Relaxed surfaces of NbTa3Si2 (Fmm2)

Miller indices refer to the conventional cell with roughly a = 5.1 Å, b = 8.7 Å, c = 8.7 Å. A slab's termination, or an adsorbate's site, needn't be the most stable one. Unless it was free, the lattice is the bulk crystal's, which may come from another functional.

A (111) slab (4 Nb, 8 Si and 12 Ta atoms), relaxed in r2SCAN with the first 10 atoms held:
24
Lattice="5.0461 0 0 -1.2681 4.8852 0 0 0 29.2737" pbc="T T F"
Si -1.254 4.876 11.696
Ta 2.538 0.666 12.033
Ta 2.538 3.222 13.314
Si 0.014 3.896 13.652
Ta -0.016 1.281 13.996
Nb 2.557 0.639 15.277
Si 1.282 2.915 15.609
Ta 3.806 3.59 15.947
Ta 0.028 1.26 17.228
Si 2.55 1.934 17.566
Si 2.528 1.902 7.641
Nb 2.649 4.48 7.649
Ta 0.01 2.629 8.211
Ta 1.277 0.268 9.37
Si 3.788 1.003 9.756
Ta 2.496 3.257 10.056
Nb 0.045 2.603 11.368
Ta 1.235 4.199 17.902
Nb 3.837 3.558 19.201
Si 3.817 0.921 19.497
Ta 1.284 1.66 19.914
Ta 1.287 4.186 21.065
Ta 3.736 2.345 21.578
Si 0.032 0.027 21.665

A (110) slab (5 Nb, 10 Si and 15 Ta atoms), relaxed in r2SCAN:
30
Lattice="5.0471 0 0 0 8.7325 0 0 0 25.0886" pbc="T T F"
Ta 2.535 0.005 7.907
Si 1.171 2.217 7.973
Si 1.188 6.53 7.987
Nb 3.675 5.809 8.278
Ta 3.645 2.986 8.37
Ta 0 0.002 8.899
Ta 1.264 4.362 9.506
Nb 2.505 1.464 10.343
Ta 2.495 7.269 10.342
Si 0.013 2.187 10.367
Si 5.039 6.53 10.35
Ta 3.716 4.355 11.062
Ta 0.006 8.722 11.855
Si 3.767 2.185 12.544
Ta 1.244 2.971 12.544
Nb 1.244 5.777 12.544
Si 3.767 6.531 12.544
Ta 2.482 8.722 13.234
Ta 3.819 4.355 14.027
Nb 5.03 1.464 14.746
Si 2.475 2.187 14.722
Si 2.496 6.53 14.738
Ta 5.04 7.269 14.747
Ta 1.223 4.362 15.583
Ta 2.488 0.002 16.19
Ta 3.889 2.986 16.718
Nb 3.859 5.809 16.811
Si 1.316 2.217 17.116
Si 1.3 6.53 17.101
Ta 4.999 0.005 17.182

A (101) slab (5 Nb, 10 Si and 15 Ta atoms), relaxed in r2SCAN with the first 8 atoms held:
30
Lattice="5.0461 0 0 0 8.7349 0 0 0 25.0878" pbc="T T F"
Nb 2.557 4.367 11.071
Ta 1.252 0 11.828
Si 2.55 2.184 12.537
Ta 0.028 2.938 12.537
Ta 0.028 5.797 12.537
Si 2.55 6.551 12.537
Nb 3.825 0 13.26
Ta 2.52 4.367 14.016
Ta 3.764 0 7.91
Si 0.07 2.22 7.966
Si 0.07 6.515 7.966
Ta 2.641 2.962 8.316
Ta 2.641 5.773 8.316
Nb 1.263 0 8.855
Ta 5.022 4.367 9.49
Ta 3.806 1.458 10.337
Si 1.255 2.192 10.343
Si 1.255 6.543 10.343
Ta 3.806 7.277 10.337
Ta 1.298 1.453 14.743
Si 3.846 2.194 14.728
Si 3.846 6.54 14.728
Ta 1.298 7.282 14.743
Nb 0.063 4.367 15.578
Ta 3.832 0 16.213
Ta 2.456 2.969 16.751
Ta 2.456 5.766 16.751
Si 5.02 2.219 17.103
Si 5.02 6.515 17.103
Nb 1.325 0 17.201

A (010) slab (4 Nb, 8 Si and 12 Ta atoms), relaxed in r2SCAN with the first 12 atoms held:
24
Lattice="5.0461 0 0 -2.5099 4.3776 0 0 0 30.9404" pbc="T T F"
Nb 2.515 1.466 11.817
Ta 0.042 2.899 11.817
Ta 5.044 0.001 13.247
Si 2.522 0.001 14.001
Si 3.79 2.189 14.001
Ta 1.266 2.19 14.756
Ta 3.82 0.71 16.185
Nb -1.263 3.655 16.185
Ta 1.266 2.19 17.614
Si 2.522 0.001 18.369
Si 3.79 2.189 18.369
Ta 5.044 0.001 19.123
Ta 3.89 0.67 7.647
Nb -1.249 3.647 7.558
Ta 1.272 2.187 8.699
Si -1.258 2.207 9.654
Si -0.004 4.371 9.654
Ta 5.028 0.01 10.382
Nb 2.514 1.467 20.587
Ta 0.032 2.905 20.589
Ta 5.044 0.001 21.897
Si 2.523 0.001 22.913
Si 3.79 2.188 22.913
Ta 1.268 2.189 23.119

A (001) slab (4 Nb, 8 Si and 12 Ta atoms), relaxed in r2SCAN with the first 12 atoms held:
24
Lattice="5.0471 0 0 -2.5115 4.3779 0 0 0 30.9214" pbc="T T F"
Nb 1.268 2.189 11.816
Si 2.524 0 12.557
Si -1.256 2.189 12.557
Ta 0 0 13.325
Ta 2.505 1.473 14.739
Ta 0.031 2.905 14.739
Nb 0 0 16.183
Si 2.524 0 16.923
Si -1.256 2.189 16.923
Ta 1.268 2.189 17.691
Ta 3.81 0.716 19.105
Ta -1.275 3.661 19.105
Nb 0 0 7.726
Si 2.524 0 8.079
Si -1.256 2.189 8.079
Ta 1.268 2.189 9.054
Ta 3.809 0.717 10.345
Ta -1.273 3.661 10.345
Nb 1.268 2.189 20.55
Si 2.524 0 21.271
Si -1.256 2.189 21.271
Ta 0 0 22.25
Ta 2.488 1.482 23.328
Ta 0.048 2.896 23.328

A (131) slab (5 Nb, 10 Si and 15 Ta atoms), relaxed in r2SCAN with the first 10 atoms held:
30
Lattice="5.0461 0 0 1.2418 7.8862 0 0 0 25.8096" pbc="T T F"
Nb 3.799 4.236 10.881
Si 1.256 7.87 11.087
Si 2.524 6.047 12.299
Ta 3.762 1.784 12.512
Ta 1.27 3.808 12.882
Ta 5.048 6.466 12.927
Nb 1.289 0.591 13.305
Si 3.792 4.225 13.511
Si 5.06 2.402 14.723
Ta 2.494 6.025 14.936
Si 1.235 5.493 7.374
Ta 2.43 1.092 7.928
Ta 5.051 3.22 8.165
Ta 3.819 5.91 8.184
Si 2.519 3.647 8.379
Nb 6.269 7.849 8.478
Si 3.818 1.825 9.914
Ta 1.25 5.368 10.071
Ta 1.32 2.279 10.479
Ta 3.805 7.441 10.459
Ta 3.773 0.108 15.325
Ta 2.518 2.834 15.361
Nb 5.042 4.907 15.738
Si 1.274 0.563 15.91
Ta 5.051 2.41 17.313
Si 3.781 6.626 17.397
Ta 2.473 4.375 17.616
Ta 1.249 7.08 17.657
Nb 2.574 1.262 17.977
Si 5.057 4.766 18.432

A (113) slab (5 Nb, 10 Si and 15 Ta atoms), relaxed in r2SCAN with the first 10 atoms held:
30
Lattice="5.0471 0 0 -1.2437 7.8859 0 0 0 25.8077" pbc="T T F"
Ta 2.505 6.06 10.876
Si 1.256 1.803 11.086
Si 3.791 7.866 12.298
Ta 2.542 3.607 12.506
Ta 2.511 0.405 12.937
Nb 0 5.633 12.893
Ta -0.031 2.414 13.3
Si 2.524 6.043 13.51
Si 1.256 4.22 14.722
Ta -1.237 7.848 14.93
Si 0.033 7.315 7.378
Ta 3.853 2.919 7.895
Nb 1.25 5.006 8.13
Ta 2.491 7.753 8.206
Si 3.78 5.47 8.402
Ta 1.278 1.77 8.488
Si 2.496 3.646 9.903
Ta 0.01 7.188 10.071
Nb 3.755 1.38 10.471
Ta -0.049 4.106 10.478
Nb 2.56 1.934 15.334
Ta 3.803 4.668 15.372
Ta 1.256 6.71 15.734
Si 0.01 2.383 15.893
Ta 1.223 4.236 17.324
Si 3.777 0.539 17.401
Ta 1.258 1.003 17.638
Nb 3.81 6.147 17.674
Ta 3.703 3.081 17.917
Si 1.227 6.592 18.433

A (130) slab (9 Nb, 18 Si and 27 Ta atoms), relaxed in r2SCAN:
54
Lattice="8.7325 0 0 0 8.7558 0 0 0 25.04" pbc="T T F"
Si 2.173 4.442 7.381
Si 6.546 4.465 7.391
Ta 8.725 2.956 7.643
Ta 8.731 5.85 7.618
Nb 7.43 8.675 7.635
Ta 1.221 8.639 7.677
Si 2.293 2.183 8.475
Si 6.432 2.205 8.495
Nb 2.86 6.554 8.747
Ta 4.374 0.611 8.778
Ta 4.357 3.797 8.81
Ta 5.859 6.549 8.783
Si 2.175 0.001 10.031
Si 6.572 0.006 10.026
Ta 0.008 1.508 10.002
Ta 1.413 4.305 9.975
Nb 7.317 4.304 9.986
Ta 0.005 7.212 10.006
Nb 2.93 2.186 11.212
Ta 5.78 2.192 11.211
Ta 4.377 5.055 11.218
Si 2.196 6.531 11.277
Si 6.553 6.532 11.294
Ta 4.376 8.028 11.303
Ta 0.01 2.874 12.473
Si 2.184 4.35 12.52
Si 6.565 4.35 12.52
Ta 1.408 8.728 12.52
Nb 7.31 8.728 12.52
Ta 0.01 5.826 12.567
Ta 4.376 0.672 13.738
Si 6.553 2.168 13.746
Si 2.196 2.169 13.763
Ta 4.377 3.645 13.822
Nb 2.93 6.515 13.828
Ta 5.78 6.508 13.829
Ta 0.005 1.488 15.034
Ta 0.008 7.192 15.038
Si 2.175 8.699 15.009
Si 6.572 8.694 15.014
Ta 1.413 4.395 15.065
Nb 7.317 4.396 15.054
Ta 4.357 4.903 16.23
Nb 2.86 2.146 16.294
Ta 5.859 2.151 16.257
Ta 4.374 8.089 16.262
Si 6.432 6.495 16.545
Si 2.293 6.517 16.565
Nb 7.43 0.025 17.405
Ta 1.221 0.061 17.363
Ta 8.731 2.85 17.422
Ta 8.725 5.744 17.397
Si 6.546 4.235 17.649
Si 2.173 4.258 17.659

A (103) slab (9 Nb, 18 Si and 27 Ta atoms), relaxed in r2SCAN with the first 18 atoms held:
54
Lattice="8.7349 0 0 0 8.7552 0 0 0 25.0381" pbc="T T F"
Nb 4.367 2.896 11.235
Si 2.184 4.362 11.246
Si 6.551 4.362 11.246
Ta 2.938 8.739 11.245
Ta 5.797 8.739 11.245
Ta 4.367 5.841 11.281
Nb 0 0.704 12.496
Si 2.184 2.169 12.507
Si 6.551 2.169 12.507
Ta 0 3.648 12.542
Ta 1.429 6.546 12.506
Ta 7.306 6.546 12.506
Ta 4.367 1.456 13.804
Ta 2.938 4.354 13.768
Ta 5.797 4.354 13.768
Nb 4.367 7.266 13.758
Si 2.184 8.732 13.769
Si 6.551 8.732 13.769
Si 2.168 2.267 7.387
Si 6.567 2.267 7.387
Nb 0 0.73 7.599
Ta 0 3.699 7.624
Ta 1.278 6.461 7.645
Ta 7.457 6.461 7.645
Si 2.295 0.009 8.513
Si 6.44 0.009 8.513
Ta 2.869 4.364 8.744
Ta 5.866 4.364 8.744
Nb 4.367 7.158 8.727
Ta 4.367 1.637 8.84
Ta 1.41 2.12 9.976
Ta 7.325 2.12 9.976
Nb 0 5.052 10.001
Si 2.174 6.583 10.01
Si 6.561 6.583 10.01
Ta 0 8.095 10.005
Ta 1.414 2.212 15.04
Ta 7.321 2.212 15.04
Nb 0 5.016 15.015
Si 2.168 6.514 14.999
Si 6.567 6.514 14.999
Ta 0 8.066 15.064
Nb 4.367 2.702 16.203
Ta 4.367 5.956 16.274
Ta 2.871 8.719 16.275
Ta 5.864 8.719 16.275
Si 2.307 4.332 16.499
Si 6.428 4.332 16.499
Ta 0 3.573 17.35
Ta 1.283 6.609 17.372
Ta 7.452 6.609 17.372
Nb 0 0.643 17.479
Si 2.168 2.07 17.633
Si 6.567 2.07 17.633

A (100) slab (5 Nb, 10 Si and 15 Ta atoms), relaxed in r2SCAN:
30
Lattice="6.1757 0 0 -0.0017 6.1757 0 0 0 27.548" pbc="T T F"
Si 3.132 6.142 7.579
Nb 1.045 1.025 8.742
Ta 4.046 2.076 8.817
Ta 2.104 4.078 8.821
Ta 5.219 5.255 8.884
Si 6.168 3.073 9.909
Si 3.062 6.172 9.995
Ta 5.14 1.016 11.241
Ta 2.062 2.071 11.238
Nb 4.112 4.111 11.239
Ta 1.004 5.143 11.24
Si 3.078 0.002 12.518
Si 6.171 3.085 12.503
Nb 0.997 1.013 13.774
Ta 4.088 2.092 13.774
Ta 2.078 4.091 13.774
Ta 5.175 5.18 13.774
Si 3.078 0.002 15.03
Si 6.171 3.085 15.045
Ta 5.14 1.016 16.307
Ta 2.062 2.071 16.31
Nb 4.112 4.111 16.309
Ta 1.004 5.143 16.308
Si 6.168 3.073 17.639
Si 3.062 6.172 17.553
Ta 4.046 2.076 18.731
Ta 2.104 4.078 18.727
Ta 5.219 5.255 18.664
Nb 1.045 1.025 18.806
Si 3.132 6.142 19.969
